Relaxed surfaces of AgIn3As2S2 (P-4m2)

Miller indices refer to the conventional cell with roughly a = 4.3 Å, c = 11.9 Å. A slab's termination, or an adsorbate's site, needn't be the most stable one. Unless it was free, the lattice is the bulk crystal's, which may come from another functional.

A (001) slab (4 Ag, 8 As, 12 In and 8 S atoms), relaxed in r2SCAN+rVV10 with the first 18 atoms held:
32
Lattice="5.8909 0 0 0 5.8909 0 0 0 37.9143" pbc="T T F"
In 0 0 13.079
In 2.945 2.945 13.079
As 4.418 1.473 14.616
As 1.473 4.418 14.616
In 2.945 0 16.147
In 0 2.945 16.147
S 1.473 1.473 17.519
S 4.418 4.418 17.519
Ag 0 0 18.957
Ag 2.945 2.945 18.957
S 4.418 1.473 20.395
S 1.473 4.418 20.395
In 2.945 0 21.767
In 0 2.945 21.767
As 1.473 1.473 23.298
As 4.418 4.418 23.298
In 0 0 24.836
In 2.945 2.945 24.836
Ag 0 0 8.257
S 4.241 1.65 8.485
S 1.65 4.241 8.485
In 2.945 0 9.93
In 0 2.945 9.93
As 1.466 1.466 11.507
As 4.425 4.425 11.507
As 4.412 1.479 26.407
As 1.479 4.412 26.407
In 2.945 0 27.984
In 0 2.945 27.984
S 1.296 1.296 29.429
S 4.595 4.595 29.429
Ag 2.945 2.945 29.658
